Relaxed structures: Rb2K2CdP2

Films of Rb2K2CdP2 with (11-20) faces were cut to different thicknesses. Each has the bulk's composition, and bare surfaces. Indices refer to the conventional cell of the ordered crystal (R-3m). The in-plane lattice was held at the bulk's, and all atoms relaxed.

Rb2K2CdP2 (R-3m), relaxed in HSE06:
{"group": "R-3m", "cell": {"a": 5.9, "c": 26.99}, "sites": [["Cd", "3a", 0, 0, 0], ["K", "6c", 0, 0, 0.2077], ["P", "6c", 0, 0, 0.089], ["Rb", "6c", 0, 0, 0.3943]]}

Rb2K2CdP2 (R-3m), relaxed in r2SCAN+D3(BJ):
{"group": "R-3m", "cell": {"a": 5.823, "c": 26.682}, "sites": [["Cd", "3a", 0, 0, 0], ["K", "6c", 0, 0, 0.2085], ["P", "6c", 0, 0, 0.0896], ["Rb", "6c", 0, 0, 0.3921]]}

The (11-20) surface of Rb2K2CdP2 (R-3m), 5.8 Å film, relaxed in HSE06:
14
Lattice="9.6191 -0.0123 0 -3.6068 9.5617 0 0 0 15.9041" pbc="T T F"
Rb 7.154 1.611 6.033
Rb -1.141 7.938 6.033
K 2.611 2.99 6.594
K 3.402 6.559 6.594
P 5.482 4.238 7.316
P 0.53 5.311 7.316
Cd -1.803 4.781 7.405
Cd 0 0 8.499
P 2.334 0.53 8.588
P 3.679 9.019 8.588
K 5.205 1.778 9.31
K 0.807 7.771 9.31
Rb 0.662 3.157 9.872
Rb 5.35 6.392 9.872

The (11-20) surface of Rb2K2CdP2 (R-3m), 5.8 Å film, relaxed in PBEsol:
14
Lattice="9.5001 -0.0005 0 -3.5505 9.4127 0 0 0 15.9041" pbc="T T F"
Rb 7.106 1.617 6.053
Rb -1.157 7.795 6.053
K 2.586 2.927 6.591
K 3.364 6.486 6.591
P 5.403 4.192 7.322
P 0.546 5.221 7.322
Cd -1.775 4.706 7.44
Cd 0 0 8.464
P 2.321 0.514 8.583
P 3.628 8.898 8.583
K 5.139 1.779 9.313
K 0.811 7.633 9.313
Rb 0.618 3.089 9.852
Rb 5.331 6.323 9.852

The (11-20) surface of Rb2K2CdP2 (R-3m), 5.8 Å film, relaxed in r2SCAN:
14
Lattice="9.5861 -0.0119 0 -3.5939 9.5278 0 0 0 15.9041" pbc="T T F"
Rb 7.223 1.667 6.02
Rb -1.23 7.849 6.02
K 2.62 2.963 6.604
K 3.372 6.553 6.604
P 5.458 4.258 7.321
P 0.534 5.258 7.321
Cd -1.797 4.764 7.458
Cd 0 0 8.446
P 2.331 0.494 8.583
P 3.661 9.022 8.583
K 5.169 1.789 9.3
K 0.823 7.727 9.3
Rb 0.567 3.085 9.884
Rb 5.426 6.431 9.884

The (11-20) surface of Rb2K2CdP2 (R-3m), 5.8 Å film, relaxed in r2SCAN+D3(BJ):
14
Lattice="9.5082 -0.0065 0 -3.5595 9.4364 0 0 0 15.9041" pbc="T T F"
Rb 7.15 1.64 6.013
Rb -1.202 7.79 6.013
K 2.597 2.917 6.581
K 3.351 6.513 6.581
P 5.402 4.222 7.308
P 0.546 5.208 7.308
Cd -1.78 4.718 7.452
Cd 0 0 8.453
P 2.326 0.49 8.597
P 3.622 8.94 8.597
K 5.131 1.794 9.323
K 0.818 7.635 9.323
Rb 0.578 3.072 9.891
Rb 5.371 6.358 9.891

The (11-20) surface of Rb2K2CdP2 (R-3m), 8.7 Å film, relaxed in HSE06:
21
Lattice="9.6191 -0.0123 0 -3.6068 9.5617 0 0 0 18.8082" pbc="T T F"
Rb 7.174 1.105 6.349
Cd -1.803 4.781 6.347
Rb -1.161 8.445 6.349
K 2.511 3.067 6.703
P 5.574 3.932 6.684
P 0.438 5.618 6.684
K 3.501 6.482 6.703
Cd 0 0 9.404
P 2.272 0.758 9.404
K 5.204 2.067 9.404
Rb -0.147 3.613 9.404
Rb 6.159 5.936 9.404
K 0.808 7.483 9.404
P 3.74 8.791 9.404
K 2.511 3.067 12.106
P 5.574 3.932 12.124
P 0.438 5.618 12.124
K 3.501 6.482 12.106
Rb 7.174 1.105 12.459
Cd -1.803 4.781 12.461
Rb -1.161 8.445 12.459

The (11-20) surface of Rb2K2CdP2 (R-3m), 8.7 Å film, relaxed in PBEsol:
21
Lattice="9.5001 -0.0005 0 -3.5505 9.4127 0 0 0 18.8082" pbc="T T F"
Rb 7.136 1.112 6.382
Cd -1.775 4.706 6.408
Rb -1.186 8.301 6.382
K 2.477 3.005 6.743
P 5.496 3.878 6.727
P 0.453 5.534 6.727
K 3.472 6.407 6.743
Cd 0 0 9.404
P 2.261 0.747 9.404
K 5.155 2.033 9.404
Rb -0.158 3.542 9.404
Rb 6.108 5.87 9.404
K 0.794 7.38 9.404
P 3.689 8.665 9.404
K 2.477 3.005 12.065
P 5.496 3.878 12.082
P 0.453 5.534 12.082
K 3.472 6.407 12.065
Rb 7.136 1.112 12.426
Cd -1.775 4.706 12.4
Rb -1.186 8.301 12.426

The (11-20) surface of Rb2K2CdP2 (R-3m), 8.7 Å film, relaxed in r2SCAN:
21
Lattice="9.5861 -0.0119 0 -3.5939 9.5278 0 0 0 18.8082" pbc="T T F"
Rb 7.205 1.106 6.334
Rb -1.213 8.41 6.334
Cd -1.797 4.764 6.373
K 2.499 3.05 6.739
P 5.554 3.916 6.704
P 0.438 5.6 6.704
K 3.493 6.466 6.739
Cd 0 0 9.404
P 2.267 0.755 9.404
K 5.204 2.041 9.404
Rb -0.202 3.568 9.404
Rb 6.194 5.948 9.404
K 0.789 7.475 9.404
P 3.725 8.761 9.404
K 2.499 3.05 12.07
P 5.554 3.916 12.104
P 0.438 5.6 12.104
K 3.493 6.466 12.07
Cd -1.797 4.764 12.436
Rb 7.205 1.106 12.474
Rb -1.213 8.41 12.474

The (11-20) surface of Rb2K2CdP2 (R-3m), 8.7 Å film, relaxed in r2SCAN+D3(BJ):
21
Lattice="9.5082 -0.0065 0 -3.5595 9.4364 0 0 0 18.8082" pbc="T T F"
Rb 7.146 1.063 6.329
Rb -1.198 8.367 6.329
Cd -1.78 4.718 6.37
P 5.507 3.86 6.712
P 0.442 5.57 6.712
K 2.466 3.017 6.757
K 3.483 6.413 6.757
Cd 0 0 9.404
P 2.256 0.766 9.404
K 5.181 2.013 9.404
Rb -0.215 3.54 9.404
Rb 6.163 5.89 9.404
K 0.768 7.417 9.404
P 3.692 8.664 9.404
K 2.466 3.017 12.051
P 5.507 3.86 12.096
P 0.442 5.57 12.096
K 3.483 6.413 12.051
Cd -1.78 4.718 12.438
Rb 7.146 1.063 12.48
Rb -1.198 8.367 12.48

The (11-20) surface of Rb2K2CdP2 (R-3m), 11.6 Å film, relaxed in HSE06:
28
Lattice="9.6191 -0.0123 0 -3.6068 9.5617 0 0 0 21.7123" pbc="T T F"
Rb 7.128 1.17 6.229
Rb -1.116 8.38 6.229
K 2.506 3.044 6.642
Cd -1.803 4.781 6.588
K 3.506 6.506 6.642
P 5.556 3.961 6.823
P 0.457 5.589 6.823
Cd 0 0 9.009
P 2.268 0.765 9.124
P 3.745 8.784 9.124
K 5.209 1.991 9.442
K 0.803 7.559 9.442
Rb 0.115 3.673 9.575
Rb 5.898 5.876 9.575
Rb 7.701 1.095 12.138
Rb -1.689 8.454 12.138
K 2.607 2.778 12.27
K 3.406 6.771 12.27
P 5.548 4.003 12.588
P 0.464 5.546 12.588
Cd -1.803 4.781 12.704
P 2.26 0.808 14.889
P 3.752 8.741 14.889
Cd 0 0 15.124
K 5.31 1.725 15.07
K 0.703 7.825 15.07
Rb 0.688 3.599 15.484
Rb 5.325 5.951 15.484

The (11-20) surface of Rb2K2CdP2 (R-3m), 11.6 Å film, relaxed in PBEsol:
28
Lattice="9.5001 -0.0005 0 -3.5505 9.4127 0 0 0 21.7123" pbc="T T F"
Rb 7.088 1.169 6.296
Rb -1.139 8.244 6.296
K 2.479 2.987 6.703
Cd -1.775 4.706 6.668
K 3.471 6.425 6.703
P 5.478 3.903 6.883
P 0.471 5.51 6.883
Cd 0 0 9.045
P 2.254 0.762 9.164
P 3.695 8.651 9.164
K 5.16 1.97 9.484
K 0.79 7.442 9.484
Rb 0.09 3.603 9.589
Rb 5.859 5.809 9.589
Rb 7.635 1.103 12.123
Rb -1.685 8.31 12.123
K 2.565 2.736 12.229
K 3.385 6.677 12.229
P 5.471 3.944 12.548
P 0.479 5.468 12.548
Cd -1.775 4.706 12.667
P 2.246 0.803 14.829
P 3.703 8.609 14.829
Cd 0 0 15.044
K 5.246 1.719 15.009
K 0.703 7.693 15.009
Rb 0.636 3.537 15.416
Rb 5.313 5.875 15.416

The (11-20) surface of Rb2K2CdP2 (R-3m), 11.6 Å film, relaxed in r2SCAN:
28
Lattice="9.5861 -0.0119 0 -3.5939 9.5278 0 0 0 21.7123" pbc="T T F"
Rb 7.161 1.168 6.238
Rb -1.169 8.347 6.238
Cd -1.797 4.764 6.618
K 2.504 3.031 6.674
K 3.488 6.485 6.674
P 5.535 3.943 6.839
P 0.457 5.573 6.839
Cd 0 0 9.031
P 2.262 0.767 9.152
P 3.73 8.749 9.152
K 5.205 1.984 9.473
K 0.787 7.532 9.473
Rb 0.072 3.636 9.573
Rb 5.92 5.88 9.573
Rb 7.717 1.116 12.139
Rb -1.725 8.4 12.139
K 2.584 2.768 12.239
K 3.408 6.748 12.239
P 5.527 3.985 12.56
P 0.465 5.531 12.56
Cd -1.797 4.764 12.681
P 2.254 0.809 14.873
P 3.738 8.707 14.873
K 5.285 1.721 15.038
K 0.707 7.794 15.038
Cd 0 0 15.094
Rb 0.628 3.584 15.475
Rb 5.364 5.932 15.475

The (11-20) surface of Rb2K2CdP2 (R-3m), 11.6 Å film, relaxed in r2SCAN+D3(BJ):
28
Lattice="9.5082 -0.0065 0 -3.5595 9.4364 0 0 0 21.7123" pbc="T T F"
Rb 7.091 1.122 6.256
Rb -1.142 8.308 6.256
Cd -1.78 4.718 6.623
K 2.471 2.998 6.699
K 3.478 6.432 6.699
P 5.487 3.888 6.859
P 0.462 5.542 6.859
Cd 0 0 9.048
P 2.252 0.774 9.183
P 3.697 8.656 9.183
K 5.18 1.971 9.508
K 0.769 7.459 9.508
Rb 0.05 3.603 9.575
Rb 5.899 5.827 9.575
Rb 7.679 1.109 12.137
Rb -1.73 8.321 12.137
K 2.549 2.741 12.204
K 3.4 6.689 12.204
P 5.476 3.938 12.53
P 0.472 5.492 12.53
Cd -1.78 4.718 12.664
P 2.242 0.824 14.853
P 3.707 8.606 14.853
K 5.258 1.714 15.013
K 0.691 7.716 15.013
Cd 0 0 15.089
Rb 0.638 3.59 15.456
Rb 5.311 5.84 15.456

The (11-20) surface of Rb2K2CdP2 (R-3m), 14.5 Å film, relaxed in HSE06:
35
Lattice="9.6191 -0.0123 0 -3.6068 9.5617 0 0 0 24.6164" pbc="T T F"
Rb 7.153 1.138 6.265
Rb -1.14 8.412 6.265
Cd -1.803 4.781 6.438
K 2.524 3.043 6.586
K 3.488 6.506 6.586
P 5.559 3.949 6.695
P 0.453 5.601 6.695
Cd 0 0 9.16
P 2.267 0.783 9.217
P 3.746 8.767 9.217
K 5.22 2.041 9.413
Rb 0.107 3.644 9.418
Rb 5.905 5.906 9.418
K 0.793 7.508 9.413
Rb 7.473 0.942 12.308
K 2.561 2.865 12.308
P 5.573 3.92 12.308
Cd -1.803 4.781 12.308
P 0.439 5.63 12.308
K 3.452 6.684 12.308
Rb -1.461 8.607 12.308
K 5.22 2.041 15.204
Rb 0.107 3.644 15.198
Rb 5.905 5.906 15.198
K 0.793 7.508 15.204
P 2.267 0.783 15.4
P 3.746 8.767 15.4
Cd 0 0 15.456
P 5.559 3.949 17.921
P 0.453 5.601 17.921
K 2.524 3.043 18.03
K 3.488 6.506 18.03
Cd -1.803 4.781 18.178
Rb 7.153 1.138 18.351
Rb -1.14 8.412 18.351

The (11-20) surface of Rb2K2CdP2 (R-3m), 14.5 Å film, relaxed in PBEsol:
35
Lattice="9.5001 -0.0005 0 -3.5505 9.4127 0 0 0 24.6164" pbc="T T F"
Rb 7.119 1.142 6.347
Rb -1.17 8.27 6.347
Cd -1.775 4.706 6.547
K 2.494 2.986 6.673
K 3.456 6.426 6.673
P 5.482 3.891 6.779
P 0.468 5.521 6.779
Cd 0 0 9.206
P 2.253 0.778 9.269
P 3.697 8.635 9.269
K 5.172 2.008 9.464
Rb 0.094 3.583 9.465
Rb 5.855 5.829 9.465
K 0.778 7.404 9.464
Rb 7.449 0.965 12.308
K 2.526 2.806 12.308
P 5.496 3.861 12.308
Cd -1.775 4.706 12.308
P 0.453 5.552 12.308
K 3.423 6.606 12.308
Rb -1.5 8.447 12.308
K 5.172 2.008 15.152
Rb 0.094 3.583 15.151
Rb 5.855 5.829 15.151
K 0.778 7.404 15.152
P 2.253 0.778 15.347
P 3.697 8.635 15.347
Cd 0 0 15.41
P 5.482 3.891 17.837
P 0.468 5.521 17.837
K 2.494 2.986 17.944
K 3.456 6.426 17.944
Cd -1.775 4.706 18.069
Rb 7.119 1.142 18.27
Rb -1.17 8.27 18.27

The (11-20) surface of Rb2K2CdP2 (R-3m), 14.5 Å film, relaxed in r2SCAN:
35
Lattice="9.5861 -0.0119 0 -3.5939 9.5278 0 0 0 24.6164" pbc="T T F"
Rb 7.189 1.139 6.267
Rb -1.197 8.377 6.267
Cd -1.797 4.764 6.478
K 2.516 3.029 6.626
K 3.476 6.487 6.626
P 5.538 3.931 6.716
P 0.454 5.585 6.716
Cd 0 0 9.174
P 2.261 0.782 9.236
P 3.731 8.734 9.236
K 5.215 2.023 9.428
Rb 0.07 3.615 9.431
Rb 5.922 5.901 9.431
K 0.777 7.493 9.428
Rb 7.508 0.962 12.308
K 2.545 2.839 12.308
P 5.552 3.902 12.308
Cd -1.797 4.764 12.308
P 0.44 5.614 12.308
K 3.447 6.677 12.308
Rb -1.516 8.553 12.308
K 5.215 2.023 15.188
Rb 0.07 3.615 15.186
Rb 5.922 5.901 15.186
K 0.777 7.493 15.188
Cd 0 0 15.442
P 2.261 0.782 15.38
P 3.731 8.734 15.38
P 5.538 3.931 17.9
P 0.454 5.585 17.9
K 2.516 3.029 17.991
K 3.476 6.487 17.991
Cd -1.797 4.764 18.139
Rb 7.189 1.139 18.349
Rb -1.197 8.377 18.349

The (11-20) surface of Rb2K2CdP2 (R-3m), 14.5 Å film, relaxed in r2SCAN+D3(BJ):
35
Lattice="9.5082 -0.0065 0 -3.5595 9.4364 0 0 0 24.6164" pbc="T T F"
Rb 7.127 1.097 6.294
Rb -1.178 8.333 6.294
Cd -1.78 4.718 6.502
K 2.482 2.995 6.662
P 5.489 3.876 6.747
P 0.46 5.554 6.747
K 3.467 6.435 6.662
Cd 0 0 9.204
P 2.252 0.788 9.271
P 3.696 8.642 9.271
Rb 0.066 3.586 9.45
Rb 5.883 5.844 9.45
K 5.187 2.003 9.461
K 0.761 7.427 9.461
Rb 7.462 0.959 12.308
K 2.513 2.803 12.308
P 5.498 3.863 12.308
Cd -1.78 4.718 12.308
P 0.451 5.567 12.308
K 3.436 6.627 12.308
Rb -1.514 8.471 12.308
K 5.187 2.003 15.156
Rb 0.066 3.586 15.166
Rb 5.883 5.844 15.166
K 0.761 7.427 15.156
P 2.252 0.788 15.346
P 3.696 8.642 15.346
Cd 0 0 15.412
P 5.489 3.876 17.869
P 0.46 5.554 17.869
K 2.482 2.995 17.955
K 3.467 6.435 17.955
Cd -1.78 4.718 18.114
Rb 7.127 1.097 18.322
Rb -1.178 8.333 18.322
